Relaxed structures: P63/m Si3N4(11-20) on P42/mnm SnO2(100)

2 cells of Si3N4(11-20) on 5 of SnO2(100), with [0001] along [01-1]; the film is strained by +1.6% and −1.9% in the plane and −0.1% along its normal. The learned potential PET-MAD placed the film on the substrate, for up to three pairs of terminations. DFT then relaxed up to 6 Å on each side of the interface, with the rest of the substrate held and the rest of the film rigid, and the same atoms of each slab alone.

The strained slab of P63/m Si3N4(11-20) alone (80 N and 60 Si atoms), relaxed in r2SCAN+rVV10:
140
Lattice="3.2048 4.7519 0 -9.6145 9.5039 0 0 0 33.6" pbc="T T F"
Si -1.284 7.154 6.801
N -1.071 8.97 6.768
Si -2.578 4.981 6.859
N -2.819 6.616 7.446
Si -2.385 9.836 7.389
N -5.497 6.673 7.81
N -3.806 9.109 7.813
N -0.245 6.731 8.045
N -1.627 4.189 8.127
Si -4.041 7.465 8.175
Si -2.251 2.799 8.947
Si -0.566 5.304 8.972
N -7.622 8.041 9.097
N -6.031 10.368 9.102
N -1.216 1.456 9.26
N 1.082 4.931 9.318
Si -6.301 7.151 9.364
Si -4.603 9.658 9.364
N -4.683 7.887 9.89
N -3.265 10.387 10.178
N -2.994 3.345 10.429
N -1.403 5.733 10.433
Si -8.433 8.535 10.469
Si -6.83 10.9 10.469
N -8.426 10.261 10.597
N -6.824 12.614 10.602
Si -0.276 1.578 10.773
Si 1.408 4.058 10.803
Si -2.546 4.767 11.301
Si -0.945 7.154 11.313
N 0.052 3.16 11.44
N -4.003 5.7 11.489
Si -3.972 7.411 11.54
N -2.395 8.089 11.49
Si -2.409 9.816 11.569
N 1.836 5.427 11.726
N -7.553 7.967 11.893
N -5.941 10.33 11.888
Si -6.37 8.897 12.714
Si -4.76 11.268 12.714
N -1.973 4.426 12.896
N -0.369 6.802 12.899
N -4.89 7.974 12.88
N -3.289 10.355 12.935
Si -0.509 3.522 13.141
Si 1.094 5.898 13.141
N -0.886 2.05 13.956
N 0.716 4.427 13.956
Si -2.854 4.982 14.299
N -2.858 6.705 14.326
Si -1.252 7.359 14.299
N -1.255 9.081 14.326
N -6.981 9.284 14.28
N -5.378 11.66 14.28
Si -4.316 7.631 14.518
Si -2.713 10.007 14.518
Si -8.164 8.35 15.124
Si -6.561 10.726 15.124
Si -0.012 1.491 15.345
Si 1.59 3.867 15.345
N -8.023 11.648 15.316
N -6.42 14.024 15.316
N -5.503 6.7 15.361
N -3.9 9.076 15.361
N -1.974 4.425 15.684
N -0.371 6.801 15.684
Si -2.355 2.956 16.502
Si -0.752 5.332 16.502
N -0.894 2.049 16.724
N 0.708 4.425 16.724
N -7.578 7.992 16.714
N -5.975 10.368 16.714
Si -6.117 7.086 16.938
Si -4.515 9.462 16.938
N -4.892 7.991 17.753
N -3.29 10.366 17.753
N -2.975 3.344 18.076
N -1.372 5.72 18.076
Si -8.462 8.546 18.095
N -8.466 10.269 18.122
Si -6.86 10.923 18.095
N -6.864 12.645 18.122
Si -0.31 1.691 18.314
Si 1.293 4.067 18.314
Si -2.555 4.786 18.921
Si -0.953 7.162 18.921
N -4.017 5.708 19.113
Si -4.018 7.431 19.141
N -2.414 8.084 19.113
Si -2.416 9.807 19.141
N 0.106 3.136 19.157
N 1.708 5.512 19.157
N -7.582 7.989 19.48
N -5.98 10.365 19.48
Si -6.361 8.896 20.299
Si -4.758 11.272 20.299
N -1.969 4.428 20.51
N -0.367 6.805 20.51
N -4.901 7.989 20.521
N -3.298 10.365 20.521
Si -0.502 3.514 20.735
Si 1.101 5.89 20.735
N -0.902 2.057 21.537
N 0.7 4.433 21.537
N -6.996 9.286 21.846
N -5.394 11.662 21.846
Si -2.869 4.992 21.864
N -2.857 6.708 21.884
Si -1.267 7.368 21.864
N -1.254 9.084 21.884
Si -4.304 7.641 22.115
Si -2.702 10.018 22.115
Si -8.183 8.353 22.725
Si -6.581 10.729 22.725
N -8.042 11.646 22.863
N -6.439 14.022 22.863
Si -0.017 1.481 22.97
Si 1.585 3.857 22.97
N -5.425 6.669 22.981
N -3.823 9.045 22.981
N -2.06 4.454 23.313
N -0.458 6.83 23.313
Si -2.276 2.872 23.998
Si -0.674 5.248 23.998
N -0.9 2.033 24.316
N 0.702 4.409 24.316
N -7.57 8.02 24.267
N -5.968 10.396 24.267
Si -6.169 7.156 24.501
Si -4.567 9.532 24.501
N -4.903 8.032 25.35
N -3.301 10.408 25.35
N -3.064 3.374 25.621
N -1.462 5.75 25.621
Si -2.882 4.98 26.001
Si -1.28 7.356 26.001
N -4.093 5.775 26.801
Si -4.212 7.581 26.835
N -2.491 8.151 26.801
Si -2.61 9.957 26.835

The interface (80 N, 80 O, 60 Si and 40 Sn atoms), relaxed in r2SCAN+rVV10:
260
Lattice="3.2048 4.7519 0 -9.6145 9.5039 0 0 0 53.76" pbc="T T F"
O -0.001 1.725 7.321
O -6.41 6.477 7.321
O -3.206 6.477 7.321
O -0.001 6.477 7.321
O -6.41 11.229 7.321
Sn -1.603 2.321 8.355
Sn -4.808 7.073 8.355
Sn -1.604 7.073 8.355
Sn -8.013 11.825 8.355
Sn -4.808 11.825 8.355
O -3.205 3.425 9.214
O 0 3.425 9.214
O -6.41 8.177 9.214
O -3.205 8.177 9.214
O -6.41 12.929 9.214
O -4.809 5.725 9.872
O -1.604 5.725 9.872
O 1.601 5.725 9.872
O -8.013 10.477 9.872
O -4.809 10.477 9.872
Sn -0.001 0.005 10.757
Sn -3.206 4.757 10.757
Sn -0.001 4.757 10.757
Sn -6.411 9.509 10.757
Sn -3.206 9.509 10.757
O -1.604 3.822 11.664
O 1.601 3.822 11.664
O -8.013 8.574 11.664
O -4.809 8.574 11.664
O -1.604 8.574 11.664
O 0 1.451 12.216
O -3.205 6.203 12.216
O 0 6.203 12.216
O -6.41 10.955 12.216
O -3.205 10.955 12.216
Sn -1.602 2.376 13.129
Sn 1.602 2.376 13.129
Sn -4.807 7.128 13.129
Sn -1.602 7.128 13.129
Sn -4.807 11.88 13.129
O -3.205 3.3 14.052
O 0 3.3 14.052
O -6.41 8.052 14.052
O -3.205 8.052 14.052
O -6.41 12.803 14.052
O -4.807 5.676 14.581
O -1.602 5.676 14.581
O 1.602 5.676 14.581
O -8.012 10.427 14.581
O -4.807 10.427 14.581
Sn 0 0 15.505
Sn -3.205 4.752 15.505
Sn 0 4.752 15.505
Sn -6.41 9.504 15.505
Sn -3.205 9.504 15.505
O -1.602 3.828 16.428
O 1.602 3.828 16.428
O -8.012 8.58 16.428
O -4.807 8.58 16.428
O -1.602 8.58 16.428
O 0 1.452 16.957
O -3.205 6.204 16.957
O 0 6.204 16.957
O -6.41 10.956 16.957
O -3.205 10.956 16.957
Sn -1.602 2.376 17.881
Sn 1.602 2.376 17.881
Sn -4.807 7.128 17.881
Sn -1.602 7.128 17.881
Sn -4.807 11.88 17.881
O -3.205 3.3 18.804
O 0 3.3 18.804
O -6.41 8.052 18.804
O -3.205 8.052 18.804
O -6.41 12.803 18.804
O -4.807 5.676 19.333
O -1.602 5.676 19.333
O 1.602 5.676 19.333
O -8.012 10.427 19.333
O -4.807 10.427 19.333
Sn 0 0 20.256
Sn -3.205 4.752 20.256
Sn 0 4.752 20.256
Sn -6.41 9.504 20.256
Sn -3.205 9.504 20.256
O -8.027 8.589 21.145
O -4.805 8.56 21.13
O -1.603 3.833 21.206
O 1.61 3.84 21.191
O -1.582 8.553 21.177
O -3.206 6.183 21.672
O -3.223 10.958 21.681
O 0.031 1.445 21.751
O 0.017 6.167 21.76
O -6.423 10.963 21.788
Sn -1.611 7.049 22.625
Sn -4.801 7.088 22.584
Sn -4.797 11.944 22.591
Sn -1.581 2.389 22.668
Sn 1.587 2.456 22.693
O -6.369 8.199 23.317
O -3.179 8.084 23.386
O -0.022 3.342 23.623
O -6.389 12.873 23.642
O -0.041 7.918 23.692
O -4.828 5.681 24.059
O 1.648 5.698 24.134
O -4.634 10.646 24.134
O -1.863 5.683 24.233
O -7.924 10.535 24.218
Sn -6.179 9.545 24.795
Sn -3.166 9.37 24.914
Sn 0.03 0.145 25.025
Sn -3.331 4.613 25.131
Sn -0.084 4.866 25.233
O -4.736 8.427 25.628
O -7.763 8.461 25.653
O -1.742 8.997 26.225
O 1.038 3.172 26.33
O -2.162 3.473 26.538
N -5.941 10.524 26.771
N -7.328 8.077 26.976
Si -5.294 11.786 27.583
Si -0.305 0.329 27.739
Si -6.937 9.583 27.72
Si 1.269 2.722 27.813
N -2.405 3.475 27.992
N -0.789 5.787 27.981
N -8.358 10.499 28.022
N -6.669 12.831 28.229
Si 0.366 6.692 28.699
Si -1.148 4.389 28.757
N 1.894 5.757 28.986
N 0.296 3.368 29.073
N -4.793 11.603 29.232
N -6.42 9.273 29.324
Si -6.078 12.498 29.914
Si -5.209 8.561 30.197
N -5.283 6.876 30.316
N -3.671 9.266 30.321
Si -3.683 10.985 30.297
N -0.046 7 30.443
N -1.674 4.605 30.465
Si 2.372 5.493 30.625
N -8.959 9.258 30.645
Si -7.405 9.941 30.569
Si 0.772 3.088 30.672
N -7.349 11.63 30.669
Si -2.806 3.647 31.309
Si -1.191 6.023 31.287
N -0.332 2.108 31.542
N 1.26 4.508 31.521
N -2.684 6.936 31.533
N -4.296 4.564 31.558
Si -4.253 6.261 31.606
Si -2.656 8.631 31.61
N -6.181 9.2 31.81
N -4.464 11.514 31.84
Si -6.614 7.75 32.76
Si -5 10.161 32.754
N -2.267 3.33 32.947
N -0.666 5.71 32.938
N -5.149 6.886 32.963
N -3.583 9.214 32.964
Si -0.805 2.425 33.155
Si 0.797 4.801 33.155
N 0.42 3.329 33.971
N 2.022 5.705 33.971
Si -3.151 3.885 34.313
N -3.154 5.608 34.34
Si -1.548 6.261 34.313
N -1.552 7.984 34.34
N -7.278 8.187 34.294
N -5.675 10.563 34.294
Si -4.612 6.534 34.532
Si -3.01 8.91 34.532
Si -6.858 9.629 35.139
Si -5.256 12.005 35.139
N -8.32 10.551 35.33
N -6.717 12.927 35.33
Si -0.309 0.394 35.359
Si 1.293 2.77 35.359
N -4.197 7.979 35.375
N -2.595 10.355 35.375
N -2.27 3.327 35.698
N -0.668 5.703 35.698
Si -1.049 4.235 36.516
Si 0.553 6.611 36.516
N 0.411 3.328 36.739
N 2.014 5.704 36.739
N -6.272 9.271 36.728
N -4.67 11.647 36.728
Si -4.811 8.365 36.952
Si -3.209 10.741 36.952
N -5.189 6.893 37.767
N -3.586 9.269 37.767
N -1.669 4.623 38.091
N -0.067 6.999 38.091
N -8.763 9.172 38.137
Si -7.157 9.825 38.109
N -7.16 11.548 38.137
Si -5.554 12.201 38.109
Si 0.996 2.97 38.328
Si 2.598 5.346 38.328
Si -2.852 3.689 38.935
Si -1.25 6.065 38.935
N -4.314 4.611 39.127
N -2.711 6.987 39.127
N -0.191 2.039 39.172
N 1.411 4.415 39.172
Si -4.315 6.334 39.155
Si -2.712 8.71 39.155
N -6.276 9.267 39.494
N -4.674 11.643 39.494
Si -6.658 7.799 40.313
Si -5.055 10.175 40.313
N -2.266 3.331 40.525
N -0.664 5.707 40.525
N -5.197 6.891 40.535
N -3.595 9.267 40.535
Si -0.837 2.442 40.721
Si 0.765 4.818 40.721
N 0.311 3.396 41.686
N 1.914 5.772 41.686
Si -3.202 3.948 41.872
N -3.162 5.643 41.94
Si -1.599 6.324 41.872
N -1.56 8.019 41.94
N -7.215 8.143 41.888
N -5.613 10.519 41.888
Si -4.66 6.578 42.169
Si -3.058 8.954 42.169
Si -6.723 9.538 42.733
Si -5.121 11.914 42.733
N -8.219 10.491 42.814
N -6.616 12.867 42.814
Si -0.168 0.309 42.956
Si 1.435 2.685 42.956
N -4.216 8.003 42.98
N -2.614 10.379 42.98
N -2.217 3.338 43.216
N -0.614 5.714 43.216
Si -0.666 4.026 43.415
Si 0.936 6.402 43.415
N 0.544 3.287 44.257
N 2.146 5.663 44.257
N -6.259 9.28 44.332
N -4.656 11.656 44.332
Si -4.701 8.293 44.72
Si -3.099 10.669 44.72
N -5.254 6.937 45.429
N -3.651 9.313 45.429
Si -7.318 9.937 45.409
Si -5.716 12.313 45.409
N -8.753 9.174 45.822
N -7.15 11.55 45.822
Si 0.85 3.114 46.103
Si 2.452 5.49 46.103
N -0.298 2.159 46.697
N 1.304 4.535 46.697

The strained slab of P63/m Si3N4(11-20) alone (80 N and 60 Si atoms), relaxed in r2SCAN+rVV10:
140
Lattice="3.2048 4.7519 0 -9.6145 9.5039 0 0 0 33.6" pbc="T T F"
N -7.089 8.097 6.807
N -5.486 10.473 6.807
Si -6.644 9.525 7.394
Si -5.042 11.901 7.394
N -8.23 10.575 7.695
N -6.627 12.951 7.695
Si -0.049 0.308 8.124
Si 1.553 2.684 8.124
N -2.169 3.341 8.106
N -0.566 5.717 8.106
Si -1.095 4.345 8.787
Si 0.507 6.721 8.787
N 0.484 3.346 9.183
N 2.086 5.722 9.183
N -6.306 9.332 9.252
N -4.703 11.708 9.252
Si -5.093 8.594 10.08
Si -3.491 10.97 10.08
N -5.151 6.909 10.313
N -3.548 9.284 10.313
Si -7.207 9.938 10.544
Si -5.604 12.314 10.544
N -1.542 4.611 10.569
N 0.06 6.987 10.569
N -8.774 9.263 10.681
N -7.172 11.639 10.681
Si -0.665 0.721 10.78
Si 0.937 3.097 10.78
Si -2.707 3.664 11.359
Si -1.104 6.04 11.359
N -4.208 4.602 11.607
N -2.606 6.978 11.607
N -0.157 2.104 11.65
N 1.445 4.48 11.65
Si -4.164 6.294 11.65
Si -2.562 8.67 11.65
N -6.087 9.232 11.841
N -4.485 11.608 11.841
Si -6.538 7.808 12.8
Si -4.936 10.183 12.8
N -2.188 3.36 13.015
N -0.586 5.736 13.015
N -5.102 6.91 13.003
N -3.5 9.286 13.003
Si -0.728 2.462 13.216
Si 0.874 4.838 13.216
N 0.497 3.366 14.031
N 2.099 5.742 14.031
Si -3.073 3.922 14.374
N -3.077 5.644 14.401
Si -1.471 6.298 14.374
N -1.475 8.02 14.401
N -7.2 8.224 14.355
N -5.598 10.6 14.355
Si -4.535 6.57 14.593
Si -2.933 8.946 14.593
Si -6.781 9.665 15.2
Si -5.179 12.041 15.2
Si -0.232 0.431 15.42
Si 1.371 2.807 15.42
N -4.12 8.015 15.436
N -2.518 10.391 15.436
N -8.242 10.587 15.391
N -6.64 12.963 15.391
N -2.193 3.364 15.759
N -0.591 5.74 15.759
Si -0.972 4.272 16.577
Si 0.63 6.648 16.577
N 0.488 3.364 16.8
N 2.091 5.74 16.8
N -6.195 9.308 16.789
N -4.592 11.684 16.789
Si -4.734 8.401 17.013
Si -3.132 10.777 17.013
N -5.112 6.93 17.828
N -3.509 9.306 17.828
N -1.592 4.66 18.151
N 0.01 7.036 18.151
N -8.685 9.208 18.198
Si -7.08 9.862 18.17
N -7.083 11.584 18.198
Si -5.477 12.238 18.17
Si -0.529 0.63 18.389
Si 1.073 3.006 18.389
Si -2.775 3.725 18.996
Si -1.172 6.102 18.996
N -0.114 2.075 19.233
N 1.489 4.451 19.233
N -4.236 4.647 19.188
Si -4.238 6.371 19.216
N -2.634 7.023 19.188
Si -2.635 8.747 19.216
N -6.199 9.304 19.555
N -4.597 11.68 19.555
Si -6.58 7.836 20.374
Si -4.978 10.212 20.374
N -2.189 3.368 20.585
N -0.586 5.744 20.585
N -5.12 6.928 20.596
N -3.518 9.304 20.596
Si -0.76 2.478 20.781
Si 0.842 4.854 20.781
N 0.388 3.432 21.747
N 1.991 5.808 21.747
Si -3.125 3.985 21.933
Si -1.522 6.361 21.933
N -7.138 8.18 21.949
N -5.536 10.556 21.949
N -3.085 5.679 22.001
N -1.483 8.055 22.001
Si -4.583 6.615 22.23
Si -2.981 8.991 22.23
Si -6.646 9.574 22.794
Si -5.044 11.95 22.794
N -8.142 10.528 22.875
N -6.539 12.904 22.875
Si -0.091 0.346 23.017
Si 1.512 2.722 23.017
N -4.139 8.039 23.041
N -2.537 10.415 23.041
N -2.139 3.375 23.277
N -0.537 5.751 23.277
Si -0.589 4.062 23.476
Si 1.013 6.438 23.476
N 0.621 3.324 24.318
N 2.223 5.7 24.318
N -6.181 9.316 24.393
N -4.579 11.692 24.393
Si -4.624 8.33 24.781
Si -3.022 10.706 24.781
N -5.176 6.973 25.49
N -3.574 9.349 25.49
Si -7.241 9.973 25.47
Si -5.639 12.349 25.47
N -8.676 9.211 25.883
N -7.073 11.587 25.883
Si -0.675 0.774 26.164
Si 0.927 3.15 26.164
N -0.221 2.196 26.758
N 1.382 4.572 26.758
